Relaxed structures from a DFT study of CH3O adsorbed on Si-terminated TaSi2(10-12)

They can include metastable forms and reference structures, such as a clean host or a free molecule. Learned potentials proposed many of the starting structures, and made any amorphous part.

A slab (CH3OSi60Ta27), relaxed in rev-vdW-DF2 with the first 45 atoms held:
92
Lattice="14.3049 0 0 -4.6427 10.6756 0 0 0 25" pbc="T T F"
Si 10.787 1.638 6
Si 6.519 2.264 6.038
Si -0.298 5.197 6
Si 9.74 5.822 6.038
Si 2.923 8.755 6
Si -1.344 9.381 6.038
Si 13.721 0.529 6.488
Si 2.636 4.087 6.488
Si 5.857 7.646 6.488
Ta 8.317 0.564 6.88
Si 4.068 1.101 6.86
Ta 11.538 4.123 6.88
Si 7.289 4.66 6.86
Ta 0.454 7.681 6.88
Si 10.509 8.218 6.86
Ta 0.257 3.004 7.31
Ta 3.478 6.563 7.31
Ta 6.698 10.121 7.31
Ta 1.67 0.107 7.74
Ta 4.891 3.665 7.74
Ta 8.112 7.224 7.74
Si 9.069 3.049 7.759
Si -2.015 6.607 7.759
Si 1.205 10.166 7.759
Si 12.182 1.921 8.132
Si 1.098 5.48 8.132
Si 4.319 9.038 8.132
Si 6.761 2.045 8.581
Si 2.493 2.671 8.62
Si 9.981 5.604 8.581
Si 5.714 6.229 8.62
Si -1.103 9.162 8.581
Si 8.935 9.788 8.62
Si 9.695 0.936 9.069
Si -1.389 4.494 9.069
Si 1.831 8.053 9.069
Si 0.042 1.508 9.442
Si 3.263 5.067 9.442
Si 6.483 8.625 9.442
Ta 4.291 0.971 9.461
Ta 7.512 4.53 9.461
Ta 10.733 8.088 9.461
Ta 10.536 3.411 9.891
Ta -0.548 6.97 9.891
Ta 2.672 10.528 9.891
Ta 11.948 0.517 10.309
Si 5.039 3.438 10.307
Ta 0.862 4.071 10.3
Si 8.264 7.006 10.306
Ta 4.083 7.628 10.304
Si -2.816 10.558 10.308
Si 8.178 2.315 10.7
Si 11.392 5.89 10.699
Si 0.312 9.444 10.698
Si 12.779 3.078 11.159
Si 5.933 6.026 11.234
Si 1.693 6.633 11.171
Si 4.917 10.193 11.183
Si 2.703 2.458 11.255
Si 9.144 9.582 11.256
Si 5.64 1.361 11.72
Si 8.877 4.925 11.712
Si -2.217 8.479 11.707
Ta 0.292 1.407 12.019
Ta 3.513 4.963 12.022
Ta 6.732 8.522 12.021
Si 10.402 1.919 12.189
Si -0.704 5.479 12.185
Si 2.533 9.024 12.205
Ta 3.315 0.23 12.386
Ta 6.51 3.81 12.389
Ta 9.755 7.358 12.375
Ta 7.902 0.865 12.831
Ta 0.039 8.012 12.831
Si 1.124 3.821 12.937
Ta 11.141 4.464 12.874
Si 12.226 0.248 12.952
Si 4.366 7.345 12.951
Si 4.143 2.664 13.242
Si 7.324 6.246 13.249
Si -3.708 9.778 13.237
Si 8.735 3.197 13.542
Si 12.825 2.658 13.551
Si 1.672 6.19 13.574
Si -2.236 6.895 13.623
Si 4.848 9.687 13.581
Si 0.99 10.411 13.613
O 9.807 4.065 14.6
C 10.1 3.797 15.987
H 10.653 2.85 16.076
H 10.716 4.626 16.358
H 9.155 3.743 16.545

A slab (CH3OSi60Ta27), relaxed in rev-vdW-DF2 with the first 45 atoms held:
92
Lattice="14.3049 0 0 -4.6427 10.6756 0 0 0 25" pbc="T T F"
Si 10.787 1.638 6
Si 6.519 2.264 6.038
Si -0.298 5.197 6
Si 9.74 5.822 6.038
Si 2.923 8.755 6
Si -1.344 9.381 6.038
Si 13.721 0.529 6.488
Si 2.636 4.087 6.488
Si 5.857 7.646 6.488
Ta 8.317 0.564 6.88
Si 4.068 1.101 6.86
Ta 11.538 4.123 6.88
Si 7.289 4.66 6.86
Ta 0.454 7.681 6.88
Si 10.509 8.218 6.86
Ta 0.257 3.004 7.31
Ta 3.478 6.563 7.31
Ta 6.698 10.121 7.31
Ta 1.67 0.107 7.74
Ta 4.891 3.665 7.74
Ta 8.112 7.224 7.74
Si 9.069 3.049 7.759
Si -2.015 6.607 7.759
Si 1.205 10.166 7.759
Si 12.182 1.921 8.132
Si 1.098 5.48 8.132
Si 4.319 9.038 8.132
Si 6.761 2.045 8.581
Si 2.493 2.671 8.62
Si 9.981 5.604 8.581
Si 5.714 6.229 8.62
Si -1.103 9.162 8.581
Si 8.935 9.788 8.62
Si 9.695 0.936 9.069
Si -1.389 4.494 9.069
Si 1.831 8.053 9.069
Si 0.042 1.508 9.442
Si 3.263 5.067 9.442
Si 6.483 8.625 9.442
Ta 4.291 0.971 9.461
Ta 7.512 4.53 9.461
Ta 10.733 8.088 9.461
Ta 10.536 3.411 9.891
Ta -0.548 6.97 9.891
Ta 2.672 10.528 9.891
Ta 11.947 0.513 10.3
Si 5.043 3.446 10.306
Ta 0.862 4.07 10.304
Si 8.268 7 10.308
Ta 4.085 7.634 10.307
Si -2.823 10.555 10.308
Si 8.172 2.331 10.698
Si 11.396 5.885 10.699
Si 0.317 9.433 10.702
Si 2.713 2.467 11.234
Si 12.777 3.074 11.17
Si 1.695 6.634 11.182
Si 4.915 10.192 11.16
Si 5.921 6.024 11.258
Si 9.144 9.575 11.256
Si 5.657 1.365 11.704
Si 8.867 4.921 11.706
Si -2.224 8.478 11.72
Ta 0.292 1.405 12.022
Ta 3.512 4.965 12.02
Ta 6.733 8.523 12.018
Si 10.379 1.918 12.186
Si -0.689 5.464 12.206
Si 2.536 9.042 12.202
Ta 3.296 0.251 12.391
Ta 6.536 3.796 12.374
Ta 9.757 7.347 12.386
Ta 11.122 4.453 12.832
Ta 0.036 7.979 12.828
Si 12.208 0.264 12.936
Ta 7.918 0.91 12.875
Si 1.145 3.79 12.951
Si 4.357 7.374 12.952
Si 4.109 2.689 13.243
Si 7.377 6.219 13.236
Si -3.72 9.782 13.242
Si 0.874 10.318 13.548
Si 12.758 2.634 13.574
Si 8.85 3.338 13.625
Si 1.634 6.137 13.581
Si -2.231 6.853 13.614
Si 4.976 9.786 13.558
O 6.63 0.429 14.62
H 5.984 2.075 15.732
C 6.415 1.075 15.892
H 7.392 1.159 16.386
H 5.733 0.458 16.493

A slab (CH3OSi60Ta27), relaxed in rev-vdW-DF2 with the first 45 atoms held:
92
Lattice="14.3049 0 0 -4.6427 10.6756 0 0 0 25" pbc="T T F"
Si 10.787 1.638 6
Si 6.519 2.264 6.038
Si -0.298 5.197 6
Si 9.74 5.822 6.038
Si 2.923 8.755 6
Si -1.344 9.381 6.038
Si 13.721 0.529 6.488
Si 2.636 4.087 6.488
Si 5.857 7.646 6.488
Ta 8.317 0.564 6.88
Si 4.068 1.101 6.86
Ta 11.538 4.123 6.88
Si 7.289 4.66 6.86
Ta 0.454 7.681 6.88
Si 10.509 8.218 6.86
Ta 0.257 3.004 7.31
Ta 3.478 6.563 7.31
Ta 6.698 10.121 7.31
Ta 1.67 0.107 7.74
Ta 4.891 3.665 7.74
Ta 8.112 7.224 7.74
Si 9.069 3.049 7.759
Si -2.015 6.607 7.759
Si 1.205 10.166 7.759
Si 12.182 1.921 8.132
Si 1.098 5.48 8.132
Si 4.319 9.038 8.132
Si 6.761 2.045 8.581
Si 2.493 2.671 8.62
Si 9.981 5.604 8.581
Si 5.714 6.229 8.62
Si -1.103 9.162 8.581
Si 8.935 9.788 8.62
Si 9.695 0.936 9.069
Si -1.389 4.494 9.069
Si 1.831 8.053 9.069
Si 0.042 1.508 9.442
Si 3.263 5.067 9.442
Si 6.483 8.625 9.442
Ta 4.291 0.971 9.461
Ta 7.512 4.53 9.461
Ta 10.733 8.088 9.461
Ta 10.536 3.411 9.891
Ta -0.548 6.97 9.891
Ta 2.672 10.528 9.891
Ta 11.95 0.516 10.302
Si 5.063 3.447 10.318
Ta 0.868 4.076 10.297
Si 8.267 7.003 10.308
Ta 4.085 7.634 10.299
Si -2.814 10.561 10.32
Si 8.182 2.324 10.695
Si 11.4 5.887 10.693
Si 0.319 9.441 10.69
Si 12.773 3.093 11.176
Si 1.685 6.651 11.17
Si 9.149 9.579 11.241
Si 4.92 10.206 11.173
Si 2.683 2.441 11.255
Si 5.926 6.018 11.254
Si 5.638 1.34 11.75
Si 8.875 4.929 11.711
Si -2.215 8.494 11.709
Ta 0.273 1.415 12.018
Ta 3.487 4.994 12.017
Ta 6.735 8.526 12.021
Si 10.411 1.927 12.207
Si -0.693 5.489 12.214
Si 2.565 9.027 12.171
Ta 3.325 0.222 12.431
Ta 6.571 3.789 12.393
Ta 9.767 7.357 12.378
Ta 7.922 0.916 12.842
Ta 11.133 4.482 12.84
Ta 0.046 8.033 12.838
Si 12.22 0.261 12.947
Si 1.093 3.831 12.927
Si 4.361 7.384 12.946
Si 4.217 2.81 13.159
Si 7.367 6.229 13.243
Si -3.75 9.792 13.25
Si 12.729 2.627 13.578
Si 8.882 3.315 13.614
Si 1.675 6.207 13.58
Si -2.22 6.884 13.618
Si 4.902 9.753 13.576
Si 1.1 10.322 13.609
O 3.59 1.597 14.23
H 1.848 1.933 15.326
C 2.914 1.723 15.499
H 3.03 0.769 16.031
H 3.377 2.538 16.072

A slab (CH3OSi60Ta27), relaxed in rev-vdW-DF2 with the first 45 atoms held:
92
Lattice="14.3049 0 0 -4.6427 10.6756 0 0 0 25" pbc="T T F"
Si 10.787 1.638 6
Si 6.519 2.264 6.038
Si -0.298 5.197 6
Si 9.74 5.822 6.038
Si 2.923 8.755 6
Si -1.344 9.381 6.038
Si 13.721 0.529 6.488
Si 2.636 4.087 6.488
Si 5.857 7.646 6.488
Ta 8.317 0.564 6.88
Si 4.068 1.101 6.86
Ta 11.538 4.123 6.88
Si 7.289 4.66 6.86
Ta 0.454 7.681 6.88
Si 10.509 8.218 6.86
Ta 0.257 3.004 7.31
Ta 3.478 6.563 7.31
Ta 6.698 10.121 7.31
Ta 1.67 0.107 7.74
Ta 4.891 3.665 7.74
Ta 8.112 7.224 7.74
Si 9.069 3.049 7.759
Si -2.015 6.607 7.759
Si 1.205 10.166 7.759
Si 12.182 1.921 8.132
Si 1.098 5.48 8.132
Si 4.319 9.038 8.132
Si 6.761 2.045 8.581
Si 2.493 2.671 8.62
Si 9.981 5.604 8.581
Si 5.714 6.229 8.62
Si -1.103 9.162 8.581
Si 8.935 9.788 8.62
Si 9.695 0.936 9.069
Si -1.389 4.494 9.069
Si 1.831 8.053 9.069
Si 0.042 1.508 9.442
Si 3.263 5.067 9.442
Si 6.483 8.625 9.442
Ta 4.291 0.971 9.461
Ta 7.512 4.53 9.461
Ta 10.733 8.088 9.461
Ta 10.536 3.411 9.891
Ta -0.548 6.97 9.891
Ta 2.672 10.528 9.891
Ta 11.946 0.513 10.3
Si 5.043 3.447 10.305
Ta 0.862 4.07 10.303
Si 8.268 6.999 10.307
Ta 4.085 7.634 10.309
Si -2.824 10.555 10.307
Si 8.171 2.331 10.699
Si 11.396 5.885 10.698
Si 0.315 9.432 10.7
Si 2.712 2.467 11.234
Si 12.777 3.074 11.17
Si 1.696 6.634 11.183
Si 4.916 10.195 11.158
Si 5.923 6.023 11.256
Si 9.144 9.575 11.255
Si 5.656 1.367 11.713
Si 8.867 4.92 11.707
Si -2.224 8.478 11.721
Ta 0.291 1.404 12.022
Ta 3.511 4.963 12.021
Ta 6.733 8.524 12.019
Si 10.38 1.92 12.186
Si -0.688 5.464 12.205
Si 2.539 9.035 12.188
Ta 3.29 0.251 12.389
Ta 6.534 3.799 12.376
Ta 9.757 7.347 12.385
Ta 11.123 4.454 12.831
Ta 0.038 7.981 12.829
Si 12.208 0.262 12.937
Ta 7.92 0.905 12.875
Si 1.145 3.787 12.951
Si 4.363 7.364 12.952
Si 4.104 2.687 13.248
Si 7.375 6.22 13.237
Si -3.721 9.781 13.242
Si 0.872 10.313 13.538
Si 12.757 2.632 13.574
Si 8.848 3.336 13.623
Si 1.628 6.13 13.581
Si -2.231 6.852 13.613
Si 4.96 9.773 13.55
O 6.583 0.505 14.601
C 6.876 0.217 15.985
H 2.777 9.939 16.063
H 7.501 1.036 16.364
H 5.93 0.165 16.542

A slab (CH3OSi60Ta27), relaxed in rev-vdW-DF2 with the first 45 atoms held:
92
Lattice="14.3049 0 0 -4.6427 10.6756 0 0 0 25" pbc="T T F"
Si 10.787 1.638 6
Si 6.519 2.264 6.038
Si -0.298 5.197 6
Si 9.74 5.822 6.038
Si 2.923 8.755 6
Si -1.344 9.381 6.038
Si 13.721 0.529 6.488
Si 2.636 4.087 6.488
Si 5.857 7.646 6.488
Ta 8.317 0.564 6.88
Si 4.068 1.101 6.86
Ta 11.538 4.123 6.88
Si 7.289 4.66 6.86
Ta 0.454 7.681 6.88
Si 10.509 8.218 6.86
Ta 0.257 3.004 7.31
Ta 3.478 6.563 7.31
Ta 6.698 10.121 7.31
Ta 1.67 0.107 7.74
Ta 4.891 3.665 7.74
Ta 8.112 7.224 7.74
Si 9.069 3.049 7.759
Si -2.015 6.607 7.759
Si 1.205 10.166 7.759
Si 12.182 1.921 8.132
Si 1.098 5.48 8.132
Si 4.319 9.038 8.132
Si 6.761 2.045 8.581
Si 2.493 2.671 8.62
Si 9.981 5.604 8.581
Si 5.714 6.229 8.62
Si -1.103 9.162 8.581
Si 8.935 9.788 8.62
Si 9.695 0.936 9.069
Si -1.389 4.494 9.069
Si 1.831 8.053 9.069
Si 0.042 1.508 9.442
Si 3.263 5.067 9.442
Si 6.483 8.625 9.442
Ta 4.291 0.971 9.461
Ta 7.512 4.53 9.461
Ta 10.733 8.088 9.461
Ta 10.536 3.411 9.891
Ta -0.548 6.97 9.891
Ta 2.672 10.528 9.891
Ta 11.952 0.517 10.297
Si 5.046 3.445 10.308
Ta 0.864 4.075 10.299
Si 8.27 7.002 10.32
Ta 4.087 7.633 10.302
Si -2.801 10.564 10.318
Si 8.18 2.328 10.693
Si 11.403 5.882 10.69
Si 0.319 9.441 10.695
Si 12.769 3.092 11.17
Si 5.928 6.021 11.241
Si 1.699 6.647 11.173
Si 4.91 10.21 11.176
Si 2.705 2.459 11.254
Si 9.125 9.558 11.255
Si 5.654 1.37 11.711
Si 8.869 4.936 11.709
Si -2.225 8.457 11.749
Ta 0.267 1.435 12.017
Ta 3.514 4.967 12.021
Ta 6.715 8.532 12.018
Si 10.392 1.931 12.214
Si -0.655 5.468 12.171
Si 2.548 9.044 12.206
Ta 3.35 0.231 12.393
Ta 6.547 3.798 12.378
Ta 9.766 7.339 12.431
Ta 7.913 0.924 12.84
Ta 11.131 4.475 12.838
Ta 0.059 8.033 12.842
Si 12.176 0.273 12.927
Si 1.14 3.826 12.946
Si 4.357 7.377 12.947
Si 4.146 2.67 13.243
Si -3.645 9.927 13.159
Si 7.334 6.233 13.25
Si 12.759 2.648 13.58
Si 8.864 3.326 13.618
Si 1.681 6.194 13.576
Si -2.12 6.763 13.609
Si 4.865 9.743 13.578
Si 1.019 10.432 13.614
O 10.035 8.713 14.23
H 8.311 9.108 15.337
C 9.365 8.837 15.502
H 9.43 7.864 16.006
H 9.871 9.608 16.099
